Relaxed structures from a DFT study of these cases:
- (tert-butylimido)tris(dimethylamido)tantalum adsorbed on bare W(110)
- the reaction Ta(NtBu)(NMe2)3 → Ta(NtBu)(NMe2)2* + NMe2* (Ta(NtBu)(NMe2)3 = (tert-butylimido)tris(dimethylamido)tantalum) on bare W(110)
- the reaction Ta(NtBu)(NMe2)3 → C10H26N4Ta* + H* (by C-H scission; Ta(NtBu)(NMe2)3 = (tert-butylimido)tris(dimethylamido)tantalum) on bare W(110)
- the reaction Ta(NtBu)(NMe2)3 → Ta(NMe2)3* + NtBu* (Ta(NtBu)(NMe2)3 = (tert-butylimido)tris(dimethylamido)tantalum) on bare W(110)

They can include metastable forms and reference structures, such as a clean host or a free molecule. Learned potentials proposed many of the starting structures, and made any amorphous part.

A slab (C10H27N4TaW64), relaxed in r2SCAN+rVV10 with the first 32 atoms held:
106
Lattice="10.9511 0 0 -3.6504 10.3248 0 0 0 30" pbc="T T F"
W 0.913 1.291 6
W 3.65 1.291 6
W 6.388 1.291 6
W 9.126 1.291 6
W 0 3.872 6
W 2.738 3.872 6
W 5.476 3.872 6
W 8.213 3.872 6
W -0.913 6.453 6
W 1.825 6.453 6
W 4.563 6.453 6
W 7.301 6.453 6
W -1.825 9.034 6
W 0.913 9.034 6
W 3.65 9.034 6
W 6.388 9.034 6
W 0 0 8.235
W 2.738 0 8.235
W 5.476 0 8.235
W 8.213 0 8.235
W -0.913 2.581 8.235
W 1.825 2.581 8.235
W 4.563 2.581 8.235
W 7.301 2.581 8.235
W -1.825 5.162 8.235
W 0.913 5.162 8.235
W 3.65 5.162 8.235
W 6.388 5.162 8.235
W -2.738 7.744 8.235
W 0 7.744 8.235
W 2.738 7.744 8.235
W 5.476 7.744 8.235
W 2.722 3.849 10.444
W 0.913 1.291 10.473
W 3.657 1.281 10.471
W 6.391 1.285 10.469
W 9.126 1.299 10.473
W -0.011 3.873 10.471
W 5.465 3.871 10.471
W 8.192 3.887 10.486
W 1.83 6.444 10.472
W -0.919 6.451 10.466
W 4.565 6.458 10.494
W 7.273 6.473 10.492
W -1.816 9.035 10.464
W 0.935 9.019 10.483
W 3.677 9.017 10.493
W 6.39 9.04 10.462
W 0.023 0.028 12.602
W 2.765 0.001 12.623
W 8.212 0.036 12.62
W -0.916 2.597 12.636
W 1.839 2.596 12.614
W 4.565 2.565 12.617
W 7.303 2.577 12.625
W 3.634 5.13 12.641
W 0.895 5.154 12.615
W 9.121 5.157 12.631
W -0.014 7.743 12.617
W -2.707 7.753 12.603
W 1.826 10.315 12.629
W 6.344 5.146 12.8
W 2.708 7.676 12.809
W 5.515 7.824 12.841
N 5.506 7.909 14.85
H -3.28 9.968 14.867
N 6.34 4.983 15.004
Ta 4.393 6.212 14.974
N 2.533 7.51 14.997
H 8.864 0.288 15.052
H 5.212 3.183 15.148
H 1.292 5.78 15.096
H 6.992 2.958 15.153
H -2.792 8.283 15.171
H 8.435 4.845 15.321
H 0.434 7.333 15.285
H 3.262 9.46 15.276
H 2.193 3.833 15.417
H 7.765 6.487 15.403
C 6.158 3.609 15.49
C 1.366 6.787 15.518
C 7.581 9.121 15.574
H 1.535 9.275 15.588
C 7.571 5.451 15.65
C 2.52 8.797 15.701
C 6.119 8.792 15.883
C 5.427 10.159 16.032
C 2.643 3.944 16.403
N 3.647 4.988 16.405
H 9.759 0.526 16.536
H -2.855 9.471 16.474
H 6.168 3.581 16.589
H 1.436 6.683 16.611
H 4.512 10.108 16.614
H 3.092 2.976 16.677
H 7.504 5.343 16.744
H 2.711 8.662 16.777
H 1.845 4.151 17.134
H 6.629 7.203 17.294
C 6.035 8.115 17.255
H 4.993 7.879 17.489
C 4.231 5.09 17.73
H 5.129 5.711 17.73
H 6.399 8.79 18.033
H 4.521 4.098 18.108
H 3.527 5.52 18.459
